Relaxed structures from a DFT study of Ta at the Σ11 (332)[1-10] symmetric tilt grain boundary in bcc Mo

They can include metastable forms and reference structures, such as a clean host or a free molecule. Learned potentials proposed many of the starting structures, and made any amorphous part.

A periodic cell (Mo151Ta), relaxed in r2SCAN with the first 24 atoms held:
152
Lattice="8.9117 5.225 0 -8.9117 5.225 0 0 0 25.9668" pbc="T T T"
Mo 0 1.098 0.653
Mo -4.456 6.323 0.653
Mo 0 6.323 0.653
Mo 4.456 6.323 0.653
Mo -6.684 4.911 0.96
Mo -2.228 4.911 0.96
Mo 2.228 4.911 0.96
Mo 6.684 4.911 0.96
Mo -4.456 3.46 1.868
Mo 0 3.46 1.868
Mo 4.456 3.46 1.868
Mo 0 8.685 1.868
Mo 0 0.848 24.099
Mo -4.456 6.073 24.099
Mo 0 6.073 24.099
Mo 4.456 6.073 24.099
Mo -2.228 2.299 25.007
Mo 2.228 2.299 25.007
Mo -2.228 7.524 25.007
Mo 2.228 7.524 25.007
Mo -4.456 3.711 25.314
Mo 0 3.711 25.314
Mo 4.456 3.711 25.314
Mo 0 8.936 25.314
Mo -2.228 7.257 2.45
Mo -2.228 2.033 2.453
Mo 2.227 2.033 2.45
Mo 2.228 7.258 2.453
Mo 0.001 0.59 3.147
Mo -4.455 5.814 3.147
Mo 0 5.815 3.147
Mo 4.456 5.815 3.146
Mo -6.684 4.408 3.781
Mo -2.227 4.408 3.781
Mo 2.228 4.408 3.782
Mo 6.684 4.408 3.782
Mo -4.455 2.976 4.491
Mo 0.001 2.976 4.49
Mo 4.457 2.977 4.487
Mo 0 8.201 4.49
Mo -2.225 1.555 5.137
Mo 2.232 1.556 5.139
Mo -2.226 6.78 5.139
Mo 2.231 6.78 5.137
Mo 0.002 0.127 5.815
Mo -4.454 5.351 5.815
Mo 0.002 5.351 5.815
Mo 4.457 5.35 5.816
Mo -6.681 3.928 6.486
Mo -2.224 3.928 6.487
Mo 2.232 3.926 6.486
Mo 6.686 3.926 6.486
Mo 0.004 2.502 7.159
Mo -4.451 7.727 7.163
Mo 0.005 7.727 7.158
Mo 4.461 7.728 7.161
Mo -6.682 6.298 7.834
Mo -2.222 6.298 7.833
Mo 2.234 6.303 7.835
Mo 6.685 6.302 7.834
Mo -4.45 4.876 8.481
Mo 0.007 4.876 8.484
Mo 4.462 4.878 8.486
Mo 0.006 10.101 8.484
Mo -2.217 3.447 9.192
Mo 2.232 3.451 9.187
Mo -2.218 8.676 9.188
Mo 2.229 8.672 9.191
Mo 0 2.034 9.826
Mo -4.45 7.267 9.811
Mo 0.011 7.258 9.826
Mo 4.462 7.269 9.833
Mo -6.68 5.82 10.52
Mo -2.216 5.821 10.521
Mo 2.235 5.827 10.52
Mo 6.692 5.827 10.52
Mo -4.449 4.381 11.1
Mo 0.01 4.393 11.116
Mo 4.464 4.399 11.124
Mo 0.005 9.618 11.116
Mo -2.221 2.938 12.019
Mo 2.195 2.979 11.971
Mo -2.187 8.204 11.97
Mo 2.229 8.162 12.018
Mo 0 1.524 12.334
Mo 0.011 6.748 12.333
Mo 4.462 6.744 12.331
Ta -4.451 6.748 12.367
Mo -4.458 4.113 13.637
Mo -0.005 4.115 13.638
Mo 4.453 4.115 13.644
Mo 0 9.34 13.639
Mo -6.701 5.519 13.941
Mo -2.212 5.52 13.942
Mo 2.232 5.522 13.931
Mo 6.68 5.522 13.932
Mo -0.008 1.747 14.862
Mo -4.459 6.973 14.928
Mo 0.001 6.972 14.862
Mo 4.453 6.98 14.856
Mo -2.229 3.175 15.445
Mo 2.22 3.18 15.437
Mo -2.225 8.405 15.437
Mo 2.224 8.4 15.445
Mo -4.457 4.619 16.14
Mo 0.002 4.625 16.135
Mo 4.455 4.632 16.14
Mo -0.004 9.851 16.136
Mo -6.696 6.032 16.779
Mo -2.223 6.032 16.78
Mo 2.226 6.037 16.772
Mo 6.679 6.037 16.772
Mo -0.001 2.243 17.482
Mo -4.457 7.468 17.486
Mo -0.001 7.468 17.482
Mo 4.455 7.467 17.482
Mo -2.229 3.666 18.13
Mo 2.225 3.665 18.13
Mo -2.23 8.89 18.13
Mo 2.225 8.891 18.13
Mo -4.457 5.095 18.809
Mo 0 5.096 18.808
Mo 4.454 5.095 18.805
Mo -0.003 10.321 18.808
Mo -6.685 6.524 19.48
Mo -2.229 6.524 19.48
Mo 2.227 6.522 19.48
Mo 6.682 6.523 19.479
Mo -4.457 2.724 20.152
Mo -0.002 2.725 20.152
Mo 4.454 2.725 20.158
Mo -0.001 7.95 20.152
Mo -6.685 4.154 20.829
Mo -2.228 4.154 20.829
Mo 2.227 4.155 20.829
Mo 6.683 4.156 20.829
Mo -0.002 0.354 21.477
Mo -4.458 5.578 21.477
Mo -0.002 5.58 21.477
Mo 4.454 5.58 21.478
Mo -2.228 1.786 22.185
Mo 2.227 1.786 22.186
Mo -2.227 7.011 22.186
Mo 2.228 7.011 22.185
Mo -4.457 3.196 22.82
Mo -0.001 3.196 22.82
Mo 4.454 3.196 22.819
Mo -0.002 8.421 22.82
Mo -6.685 4.642 23.514
Mo -2.229 4.642 23.515
Mo 2.227 4.643 23.515
Mo 6.683 4.642 23.515

A slab (Mo151Ta), relaxed in r2SCAN with the first 24 atoms held:
152
Lattice="8.9117 5.225 0 -8.9117 5.225 0 0 0 37.54" pbc="T T F"
Mo -0.002 0.821 16.909
Mo -4.458 6.046 16.909
Mo -0.002 6.046 16.909
Mo 4.454 6.046 16.909
Mo -2.23 2.281 17.808
Mo 2.226 2.281 17.808
Mo -2.23 7.506 17.808
Mo 2.226 7.506 17.808
Mo -4.458 3.699 18.123
Mo -0.002 3.699 18.123
Mo 4.454 3.699 18.123
Mo -0.002 8.924 18.123
Mo -0.002 1.111 19.419
Mo -4.458 6.336 19.419
Mo -0.002 6.336 19.419
Mo 4.454 6.336 19.419
Mo -6.686 4.928 19.713
Mo -2.23 4.928 19.713
Mo 2.226 4.928 19.713
Mo 6.682 4.928 19.713
Mo -4.458 3.476 20.641
Mo -0.002 3.476 20.641
Mo 4.454 3.476 20.641
Mo -0.002 8.701 20.641
Mo -4.458 4.201 6.487
Mo -0.002 4.201 6.487
Mo 4.453 4.201 6.487
Mo -0.002 9.426 6.487
Mo -6.687 5.542 7.046
Mo -2.231 5.542 7.046
Mo 2.225 5.542 7.046
Mo 6.681 5.542 7.046
Mo -0.002 1.809 7.62
Mo -4.458 7.034 7.62
Mo -0.002 7.034 7.62
Mo 4.454 7.034 7.62
Mo -2.228 3.156 8.18
Mo 2.228 3.156 8.18
Mo -2.228 8.381 8.18
Mo 2.228 8.381 8.18
Mo -4.457 4.623 8.91
Mo -0.001 4.623 8.91
Mo 4.455 4.623 8.91
Mo -0.001 9.848 8.91
Mo -6.685 6.012 9.569
Mo -2.229 6.012 9.569
Mo 2.226 6.012 9.569
Mo 6.682 6.012 9.569
Mo 0 2.245 10.252
Mo -4.456 7.47 10.252
Mo 0 7.47 10.252
Mo 4.455 7.47 10.252
Mo -2.231 3.655 10.927
Mo 2.225 3.655 10.927
Mo -2.231 8.88 10.927
Mo 2.225 8.88 10.927
Mo -4.457 5.085 11.63
Mo -0.001 5.085 11.63
Mo 4.455 5.085 11.63
Mo -0.001 10.31 11.63
Mo -6.686 6.517 12.287
Mo -2.23 6.517 12.287
Mo 2.225 6.517 12.287
Mo 6.681 6.517 12.287
Mo -4.459 2.721 12.956
Mo -0.003 2.721 12.956
Mo 4.453 2.721 12.956
Mo -0.003 7.946 12.956
Mo -6.686 4.139 13.64
Mo -2.23 4.139 13.64
Mo 2.226 4.139 13.64
Mo 6.682 4.14 13.64
Mo -0.003 0.336 14.276
Mo -4.459 5.561 14.275
Mo -0.003 5.561 14.275
Mo 4.453 5.561 14.276
Mo -2.23 1.766 14.979
Mo 2.225 1.766 14.979
Mo -2.23 6.991 14.979
Mo 2.225 6.991 14.979
Mo -4.459 3.174 15.62
Mo -0.003 3.174 15.62
Mo 4.453 3.174 15.619
Mo -0.003 8.399 15.619
Mo -6.687 4.621 16.31
Mo -2.231 4.622 16.31
Mo 2.225 4.622 16.31
Mo 6.681 4.621 16.31
Mo -2.231 2.045 21.228
Mo 2.224 2.045 21.228
Mo -2.231 7.271 21.224
Mo 2.225 7.27 21.228
Mo -0.003 0.597 21.921
Mo -4.458 5.824 21.922
Mo -0.005 5.824 21.922
Mo 4.452 5.822 21.921
Mo -6.687 4.415 22.561
Mo -2.231 4.416 22.562
Mo 2.226 4.415 22.561
Mo 6.681 4.413 22.562
Mo -4.459 2.985 23.266
Mo -0.004 2.985 23.266
Mo 4.453 2.983 23.266
Mo -0.004 8.208 23.266
Mo -2.231 1.563 23.9
Mo 2.225 1.562 23.899
Mo -2.231 6.786 23.907
Mo 2.225 6.787 23.898
Mo -0.005 0.144 24.585
Mo -4.461 5.366 24.583
Mo -0.001 5.366 24.583
Mo 4.453 5.369 24.584
Mo -6.687 3.938 25.253
Mo -2.231 3.938 25.253
Mo 2.224 3.937 25.253
Mo 6.68 3.94 25.252
Mo 0.001 2.507 25.913
Mo -4.459 7.734 25.909
Mo -0.001 7.734 25.909
Mo 4.451 7.733 25.913
Mo -6.687 6.299 26.612
Mo -2.231 6.305 26.602
Mo 2.224 6.299 26.613
Mo 6.68 6.307 26.615
Mo -4.456 4.892 27.293
Mo -0.003 4.891 27.293
Mo 4.454 4.893 27.285
Mo -0.002 10.118 27.286
Mo -2.23 3.429 27.969
Mo 2.231 3.428 27.972
Mo -2.23 8.661 27.977
Mo 2.22 8.653 27.971
Mo 0.002 2.043 28.633
Mo -4.459 7.271 28.631
Mo -0.001 7.272 28.63
Mo 4.45 7.268 28.633
Mo -6.687 5.806 29.36
Ta -2.23 5.809 29.402
Mo 2.228 5.806 29.36
Mo 6.682 5.821 29.352
Mo -4.504 4.428 29.941
Mo 0.042 4.428 29.942
Mo 4.458 4.455 29.916
Mo -0.008 9.681 29.917
Mo -2.233 2.953 30.503
Mo 2.218 2.96 30.503
Mo 2.231 8.185 30.503
Mo -2.233 8.257 30.532
Mo -0.011 1.602 31.06
Mo -4.458 6.849 31.053
Mo -0.006 6.849 31.051
Mo 4.458 6.825 31.061

A slab (Mo151Ta), relaxed in r2SCAN with the first 24 atoms held:
152
Lattice="8.9117 5.225 0 -8.9117 5.225 0 0 0 37.54" pbc="T T F"
Mo -0.002 0.821 16.909
Mo -4.458 6.046 16.909
Mo -0.002 6.046 16.909
Mo 4.454 6.046 16.909
Mo -2.23 2.281 17.808
Mo 2.226 2.281 17.808
Mo -2.23 7.506 17.808
Mo 2.226 7.506 17.808
Mo -4.458 3.699 18.123
Mo -0.002 3.699 18.123
Mo 4.454 3.699 18.123
Mo -0.002 8.924 18.123
Mo -0.002 1.111 19.419
Mo -4.458 6.336 19.419
Mo -0.002 6.336 19.419
Mo 4.454 6.336 19.419
Mo -6.686 4.928 19.713
Mo -2.23 4.928 19.713
Mo 2.226 4.928 19.713
Mo 6.682 4.928 19.713
Mo -4.458 3.476 20.641
Mo -0.002 3.476 20.641
Mo 4.454 3.476 20.641
Mo -0.002 8.701 20.641
Mo -4.458 4.201 6.487
Mo -0.002 4.201 6.487
Mo 4.454 4.201 6.487
Mo -0.002 9.426 6.487
Mo -6.687 5.542 7.046
Mo -2.231 5.542 7.046
Mo 2.225 5.542 7.046
Mo 6.681 5.542 7.046
Mo -0.002 1.808 7.62
Mo -4.458 7.034 7.62
Mo -0.002 7.033 7.62
Mo 4.454 7.034 7.62
Mo -2.228 3.156 8.18
Mo 2.228 3.156 8.18
Mo -2.228 8.381 8.18
Mo 2.228 8.381 8.18
Mo -4.457 4.623 8.91
Mo -0.001 4.623 8.91
Mo 4.455 4.623 8.91
Mo -0.001 9.848 8.91
Mo -6.685 6.011 9.569
Mo -2.229 6.011 9.569
Mo 2.227 6.011 9.569
Mo 6.683 6.011 9.569
Mo 0 2.245 10.252
Mo -4.456 7.47 10.252
Mo 0 7.47 10.252
Mo 4.456 7.47 10.252
Mo -2.231 3.655 10.927
Mo 2.225 3.655 10.927
Mo -2.231 8.88 10.927
Mo 2.225 8.88 10.927
Mo -4.457 5.085 11.63
Mo -0.001 5.085 11.63
Mo 4.455 5.085 11.63
Mo -0.001 10.31 11.63
Mo -6.686 6.517 12.287
Mo -2.23 6.517 12.287
Mo 2.225 6.517 12.287
Mo 6.681 6.517 12.287
Mo -4.459 2.72 12.956
Mo -0.003 2.72 12.956
Mo 4.453 2.72 12.956
Mo -0.003 7.945 12.956
Mo -6.686 4.139 13.64
Mo -2.23 4.139 13.64
Mo 2.226 4.139 13.64
Mo 6.682 4.139 13.64
Mo -0.003 0.336 14.276
Mo -4.459 5.561 14.276
Mo -0.003 5.561 14.276
Mo 4.453 5.561 14.276
Mo -2.23 1.766 14.979
Mo 2.225 1.766 14.979
Mo -2.23 6.991 14.979
Mo 2.225 6.991 14.979
Mo -4.459 3.174 15.62
Mo -0.003 3.174 15.619
Mo 4.453 3.174 15.62
Mo -0.003 8.399 15.62
Mo -6.687 4.621 16.31
Mo -2.231 4.621 16.31
Mo 2.225 4.621 16.31
Mo 6.681 4.621 16.31
Mo -2.231 2.046 21.228
Mo 2.225 2.046 21.229
Mo -2.231 7.271 21.228
Mo 2.225 7.27 21.228
Mo -0.003 0.598 21.921
Mo -4.459 5.823 21.921
Mo -0.003 5.823 21.921
Mo 4.452 5.823 21.921
Mo -6.687 4.416 22.561
Mo -2.23 4.415 22.561
Mo 2.226 4.415 22.56
Mo 6.681 4.415 22.561
Mo -4.459 2.984 23.267
Mo -0.003 2.984 23.265
Mo 4.453 2.987 23.266
Mo -0.004 8.209 23.265
Mo -2.232 1.565 23.9
Mo 2.225 1.563 23.9
Mo -2.23 6.788 23.9
Mo 2.227 6.79 23.9
Mo -0.005 0.143 24.585
Mo -4.459 5.368 24.581
Mo -0.001 5.368 24.584
Mo 4.452 5.367 24.587
Mo -6.693 3.938 25.252
Mo -2.225 3.938 25.253
Mo 2.223 3.942 25.254
Mo 6.683 3.942 25.254
Mo -0.005 2.505 25.912
Mo -4.457 7.733 25.906
Mo 0.001 7.73 25.912
Mo 4.455 7.737 25.915
Mo -6.692 6.302 26.611
Mo -2.226 6.301 26.611
Mo 2.224 6.308 26.617
Mo 6.682 6.308 26.616
Mo -4.458 4.865 27.27
Mo 0.002 4.89 27.296
Mo 4.455 4.898 27.296
Mo -0.005 10.114 27.296
Mo -2.229 3.431 27.978
Mo 2.204 3.449 27.969
Mo -2.209 8.675 27.968
Mo 2.225 8.656 27.977
Mo -0.004 2.047 28.641
Ta -4.458 7.265 28.615
Mo 0 7.272 28.641
Mo 4.454 7.267 28.635
Mo -6.693 5.798 29.363
Mo -2.222 5.799 29.362
Mo 2.222 5.804 29.37
Mo 6.687 5.805 29.369
Mo -4.459 4.46 29.929
Mo -0.009 4.461 29.934
Mo 4.453 4.453 29.935
Mo 0.003 9.686 29.933
Mo -2.236 2.963 30.506
Mo 2.237 2.954 30.501
Mo -2.244 8.18 30.502
Mo 2.228 8.188 30.506
Mo -0.004 1.631 31.065
Mo -4.459 6.818 31.124
Mo -0.005 6.857 31.065
Mo 4.451 6.854 31.058

A slab (Mo151Ta), relaxed in r2SCAN with the first 24 atoms held:
152
Lattice="8.9117 5.225 0 -8.9117 5.225 0 0 0 37.54" pbc="T T F"
Mo -0.002 0.821 16.909
Mo -4.458 6.046 16.909
Mo -0.002 6.046 16.909
Mo 4.454 6.046 16.909
Mo -2.23 2.281 17.808
Mo 2.226 2.281 17.808
Mo -2.23 7.506 17.808
Mo 2.226 7.506 17.808
Mo -4.458 3.699 18.123
Mo -0.002 3.699 18.123
Mo 4.454 3.699 18.123
Mo -0.002 8.924 18.123
Mo -0.002 1.111 19.419
Mo -4.458 6.336 19.419
Mo -0.002 6.336 19.419
Mo 4.454 6.336 19.419
Mo -6.686 4.928 19.713
Mo -2.23 4.928 19.713
Mo 2.226 4.928 19.713
Mo 6.682 4.928 19.713
Mo -4.458 3.476 20.641
Mo -0.002 3.476 20.641
Mo 4.454 3.476 20.641
Mo -0.002 8.701 20.641
Mo -4.458 4.2 6.486
Mo -0.002 4.2 6.486
Mo 4.454 4.2 6.486
Mo -0.002 9.425 6.486
Mo -6.687 5.541 7.046
Mo -2.231 5.541 7.046
Mo 2.225 5.541 7.046
Mo 6.681 5.541 7.046
Mo -0.002 1.808 7.619
Mo -4.458 7.033 7.619
Mo -0.002 7.033 7.62
Mo 4.454 7.033 7.619
Mo -2.228 3.155 8.18
Mo 2.228 3.155 8.18
Mo -2.228 8.38 8.18
Mo 2.228 8.38 8.18
Mo -4.457 4.622 8.909
Mo -0.001 4.622 8.909
Mo 4.455 4.622 8.909
Mo -0.001 9.847 8.909
Mo -6.685 6.011 9.569
Mo -2.229 6.011 9.569
Mo 2.226 6.011 9.569
Mo 6.682 6.011 9.569
Mo 0 2.244 10.251
Mo -4.456 7.469 10.251
Mo 0 7.469 10.251
Mo 4.455 7.469 10.251
Mo -2.231 3.655 10.927
Mo 2.225 3.654 10.927
Mo -2.231 8.88 10.927
Mo 2.225 8.879 10.927
Mo -4.457 5.084 11.63
Mo -0.001 5.084 11.63
Mo 4.455 5.084 11.63
Mo -0.001 10.309 11.63
Mo -6.686 6.516 12.287
Mo -2.23 6.516 12.287
Mo 2.225 6.516 12.287
Mo 6.681 6.516 12.287
Mo -4.459 2.72 12.956
Mo -0.003 2.72 12.956
Mo 4.453 2.72 12.956
Mo -0.003 7.945 12.956
Mo -6.686 4.139 13.64
Mo -2.23 4.139 13.64
Mo 2.226 4.139 13.64
Mo 6.682 4.139 13.64
Mo -0.003 0.336 14.275
Mo -4.459 5.561 14.276
Mo -0.003 5.561 14.276
Mo 4.453 5.561 14.276
Mo -2.23 1.766 14.979
Mo 2.225 1.766 14.979
Mo -2.23 6.991 14.979
Mo 2.226 6.991 14.979
Mo -4.459 3.173 15.62
Mo -0.003 3.174 15.62
Mo 4.453 3.174 15.62
Mo -0.003 8.399 15.62
Mo -6.687 4.621 16.31
Mo -2.231 4.621 16.31
Mo 2.225 4.621 16.31
Mo 6.681 4.621 16.31
Mo -2.231 2.045 21.229
Mo 2.225 2.045 21.227
Mo -2.231 7.27 21.228
Mo 2.225 7.27 21.229
Mo -0.003 0.597 21.921
Mo -4.459 5.822 21.921
Mo -0.003 5.822 21.92
Mo 4.453 5.822 21.92
Mo -6.686 4.414 22.561
Mo -2.231 4.414 22.56
Mo 2.226 4.415 22.562
Mo 6.681 4.415 22.562
Mo -4.459 2.983 23.267
Mo -0.003 2.983 23.265
Mo 4.453 2.985 23.267
Mo -0.003 8.208 23.265
Mo -2.231 1.561 23.9
Mo 2.226 1.563 23.899
Mo -2.23 6.788 23.899
Mo 2.227 6.786 23.9
Mo -0.003 0.141 24.584
Mo -4.459 5.366 24.584
Mo -0.003 5.366 24.584
Mo 4.453 5.365 24.592
Mo -6.686 3.939 25.253
Mo -2.231 3.939 25.252
Mo 2.225 3.936 25.255
Mo 6.682 3.936 25.254
Mo -0.002 2.504 25.912
Mo -4.457 7.729 25.912
Mo 0 7.729 25.912
Mo 4.455 7.73 25.915
Mo -6.687 6.304 26.613
Mo -2.23 6.304 26.613
Mo 2.226 6.303 26.61
Mo 6.681 6.303 26.611
Mo -4.456 4.891 27.289
Mo -0.002 4.885 27.285
Mo 4.455 4.887 27.289
Mo 0.001 10.11 27.285
Mo -2.229 3.435 27.969
Mo 2.229 3.435 27.975
Mo -2.231 8.66 27.976
Mo 2.227 8.66 27.969
Mo -0.007 2.036 28.626
Mo -4.457 7.263 28.634
Mo 0.006 7.261 28.627
Mo 4.455 7.265 28.643
Mo 2.214 5.815 29.345
Mo 6.697 5.814 29.347
Mo -6.69 5.799 29.353
Mo -2.222 5.799 29.353
Mo -0.005 4.447 29.919
Mo -4.457 4.461 29.918
Mo 0.002 9.671 29.92
Ta 4.454 4.432 29.989
Mo 2.186 2.931 30.509
Mo -2.227 2.969 30.494
Mo -2.19 8.155 30.507
Mo 2.222 8.194 30.494
Mo 0.001 1.61 31.061
Mo -4.459 6.828 31.064
Mo -0.006 6.833 31.062
Mo 4.453 6.936 31.083

A slab (Mo151Ta), relaxed in r2SCAN with the first 24 atoms held:
152
Lattice="8.9117 5.225 0 -8.9117 5.225 0 0 0 37.54" pbc="T T F"
Mo -0.002 0.821 16.909
Mo -4.458 6.046 16.909
Mo -0.002 6.046 16.909
Mo 4.454 6.046 16.909
Mo -2.23 2.281 17.808
Mo 2.226 2.281 17.808
Mo -2.23 7.506 17.808
Mo 2.226 7.506 17.808
Mo -4.458 3.699 18.123
Mo -0.002 3.699 18.123
Mo 4.454 3.699 18.123
Mo -0.002 8.924 18.123
Mo -0.002 1.111 19.419
Mo -4.458 6.336 19.419
Mo -0.002 6.336 19.419
Mo 4.454 6.336 19.419
Mo -6.686 4.928 19.713
Mo -2.23 4.928 19.713
Mo 2.226 4.928 19.713
Mo 6.682 4.928 19.713
Mo -4.458 3.476 20.641
Mo -0.002 3.476 20.641
Mo 4.454 3.476 20.641
Mo -0.002 8.701 20.641
Mo -4.458 4.2 6.486
Mo -0.002 4.2 6.486
Mo 4.454 4.2 6.486
Mo -0.002 9.425 6.487
Mo -6.687 5.542 7.046
Mo -2.231 5.542 7.046
Mo 2.225 5.542 7.046
Mo 6.681 5.542 7.046
Mo -0.002 1.808 7.62
Mo -4.458 7.033 7.62
Mo -0.002 7.033 7.62
Mo 4.454 7.033 7.62
Mo -2.228 3.156 8.18
Mo 2.228 3.156 8.18
Mo -2.228 8.381 8.18
Mo 2.228 8.381 8.18
Mo -4.457 4.623 8.909
Mo -0.001 4.623 8.91
Mo 4.455 4.623 8.91
Mo -0.001 9.848 8.909
Mo -6.685 6.011 9.569
Mo -2.229 6.011 9.569
Mo 2.226 6.011 9.569
Mo 6.682 6.011 9.569
Mo 0 2.245 10.251
Mo -4.456 7.47 10.251
Mo 0 7.47 10.251
Mo 4.456 7.47 10.251
Mo -2.231 3.655 10.927
Mo 2.225 3.655 10.927
Mo -2.231 8.88 10.927
Mo 2.225 8.88 10.927
Mo -4.457 5.085 11.63
Mo -0.001 5.085 11.63
Mo 4.455 5.085 11.63
Mo -0.001 10.31 11.63
Mo -6.686 6.517 12.287
Mo -2.231 6.516 12.287
Mo 2.225 6.516 12.287
Mo 6.681 6.516 12.287
Mo -4.459 2.72 12.956
Mo -0.003 2.72 12.956
Mo 4.453 2.72 12.956
Mo -0.003 7.945 12.956
Mo -6.686 4.139 13.64
Mo -2.23 4.139 13.64
Mo 2.226 4.139 13.64
Mo 6.682 4.139 13.64
Mo -0.003 0.336 14.276
Mo -4.459 5.561 14.276
Mo -0.003 5.561 14.276
Mo 4.453 5.561 14.276
Mo -2.23 1.766 14.979
Mo 2.225 1.766 14.979
Mo -2.23 6.991 14.979
Mo 2.226 6.991 14.979
Mo -4.459 3.174 15.62
Mo -0.003 3.174 15.62
Mo 4.453 3.174 15.619
Mo -0.003 8.399 15.619
Mo -6.687 4.621 16.31
Mo -2.231 4.622 16.31
Mo 2.225 4.622 16.31
Mo 6.681 4.621 16.31
Mo -2.231 2.046 21.226
Mo 2.224 2.046 21.228
Mo -2.231 7.27 21.229
Mo 2.225 7.271 21.228
Mo -0.004 0.598 21.921
Mo -4.46 5.823 21.921
Mo -0.003 5.823 21.921
Mo 4.453 5.823 21.921
Mo -6.686 4.416 22.56
Mo -2.231 4.415 22.561
Mo 2.225 4.416 22.561
Mo 6.681 4.416 22.558
Mo -4.459 2.984 23.265
Mo -0.005 2.984 23.265
Mo 4.452 2.986 23.267
Mo -0.004 8.211 23.267
Mo -2.231 1.562 23.9
Mo 2.225 1.564 23.899
Mo -2.231 6.788 23.901
Mo 2.226 6.789 23.899
Mo -0.004 0.141 24.584
Mo -4.459 5.37 24.584
Mo -0.004 5.37 24.584
Mo 4.453 5.366 24.584
Mo -6.688 3.938 25.252
Mo -2.231 3.94 25.255
Mo 2.224 3.938 25.252
Mo 6.68 3.937 25.259
Mo -0.003 2.51 25.912
Mo -4.459 7.731 25.913
Mo -0.001 7.731 25.912
Mo 4.455 7.735 25.913
Mo -6.688 6.302 26.614
Mo -2.232 6.305 26.614
Mo 2.225 6.302 26.614
Mo 6.68 6.305 26.61
Mo -4.46 4.892 27.285
Mo 0.001 4.892 27.286
Mo 4.455 4.892 27.284
Mo -0.002 10.117 27.284
Mo -2.231 3.443 27.974
Mo 2.226 3.431 27.97
Mo -2.23 8.662 27.965
Mo 2.225 8.655 27.97
Mo -0.007 2.046 28.631
Mo -4.447 7.271 28.643
Mo -0.013 7.271 28.643
Mo 4.458 7.271 28.631
Mo -6.697 5.804 29.35
Mo -2.23 5.799 29.353
Mo 2.239 5.804 29.35
Mo 6.682 5.811 29.353
Mo -4.463 4.451 29.915
Mo 0 4.452 29.915
Mo 4.446 4.452 29.914
Mo 0.003 9.678 29.914
Mo -2.233 2.964 30.504
Mo 2.213 2.963 30.495
Mo 2.235 8.188 30.495
Ta -2.231 8.222 30.591
Mo -0.014 1.624 31.057
Mo -4.521 6.809 31.063
Mo 0.057 6.809 31.063
Mo 4.462 6.848 31.057
